Relaxed structures from a DFT study of a free-standing (101) film of 8 cation layers cut from polar orthorhombic (Pca21) ZrO2; polar axis c, with 1 × (F⁻ added on the positive face and H⁺ added on the negative face) per 37 Å² cell

They can include metastable forms, forms that only their symmetry keeps from distorting, and reference structures, such as a clean host or a free molecule. Many lattices were held, and may come from another functional. Learned potentials proposed many of the starting structures, and made any amorphous part.

A film (1 F, 1 H, 32 O and 16 Zr atoms), relaxed in r2SCAN+rVV10:
50
Lattice="5.0622 0 0 0 7.3253 0 0 0 28.7" pbc="T T F"
O 1.83 5.985 7.01
F 4.487 1.021 7.449
O 2.064 2.307 7.771
Zr 1.237 4.319 7.945
Zr 1.287 0.373 8
O 4.383 3.933 8.172
O 0.512 6.123 9.143
Zr 3.651 2.307 9.359
O 2.768 0.199 9.497
O 2.249 4.059 9.67
O 0.391 1.439 9.781
Zr 3.801 5.613 9.935
O 4.603 3.966 10.792
Zr 1.358 0.326 11.31
O 2.77 2.043 11.328
O 2.321 5.659 11.561
O 4.624 6.696 11.582
Zr 1.357 3.698 11.662
O 0.442 1.975 12.456
O 2.301 0.187 13.243
Zr 3.697 5.731 13.234
Zr 3.71 1.801 13.396
O 2.735 3.696 13.372
O 0.396 4.698 13.352
O 4.642 0.081 14.252
O 4.68 2.744 15.134
Zr 1.35 3.813 15.05
O 2.715 5.604 15.091
O 2.323 1.81 15.203
Zr 1.335 7.256 15.257
O 0.365 5.489 16.033
Zr 3.706 1.938 16.829
O 2.355 3.711 16.905
O 0.358 0.829 16.981
O 2.733 7.238 17.047
Zr 3.697 5.335 17.072
O 4.711 3.576 17.848
Zr 1.367 0 18.686
O 2.672 1.829 18.734
O 4.678 6.254 18.811
O 2.324 5.334 18.866
Zr 1.283 3.506 19.061
O 0.317 1.638 19.697
Zr 3.735 5.433 20.468
Zr 3.617 1.578 20.558
O 0.327 4.4 20.588
O 2.36 7.284 20.55
O 2.878 3.442 20.802
O 4.554 7.115 21.632
H 0.46 7.101 21.69

A film (1 F, 1 H, 32 O and 16 Zr atoms), relaxed in r2SCAN+rVV10:
50
Lattice="5.0622 0 0 0 7.3253 0 0 0 29.9" pbc="T T F"
F 1.392 4.222 7.004
Zr 1.333 4.11 8.922
O 2.249 2.073 9.037
O 2.649 5.875 9.022
O 4.593 3.409 9.284
Zr 1.521 0.195 9.363
O 0.235 5.956 9.699
Zr 3.687 2.306 10.696
O 0.331 1.141 10.849
O 2.253 3.977 10.843
Zr 3.705 5.579 10.902
O 2.736 0.209 10.959
O 4.636 3.957 11.851
Zr 1.315 0.341 12.632
O 2.724 2.106 12.639
O 2.303 5.663 12.745
O 4.68 6.579 12.658
Zr 1.35 3.767 12.832
O 0.367 2.007 13.583
Zr 3.704 5.759 14.371
O 2.328 0.212 14.477
O 0.367 4.695 14.547
Zr 3.69 1.862 14.625
O 2.724 3.754 14.596
O 4.7 0.099 15.364
O 4.694 2.765 16.346
Zr 1.354 3.867 16.254
O 2.73 5.655 16.291
O 2.325 1.848 16.418
Zr 1.338 7.285 16.469
O 0.368 5.531 17.236
Zr 3.707 1.984 18.046
O 2.357 3.757 18.111
O 0.347 0.855 18.183
Zr 3.693 5.381 18.271
O 2.732 7.282 18.263
O 4.711 3.62 19.053
Zr 1.362 0.042 19.894
O 2.663 1.875 19.945
O 4.677 6.291 20.02
O 2.321 5.377 20.074
Zr 1.279 3.553 20.272
O 0.307 1.681 20.898
Zr 3.732 5.478 21.675
O 2.356 0.004 21.759
Zr 3.612 1.624 21.767
O 0.321 4.439 21.799
O 2.873 3.488 22.012
O 4.552 7.16 22.837
H 0.457 7.147 22.896
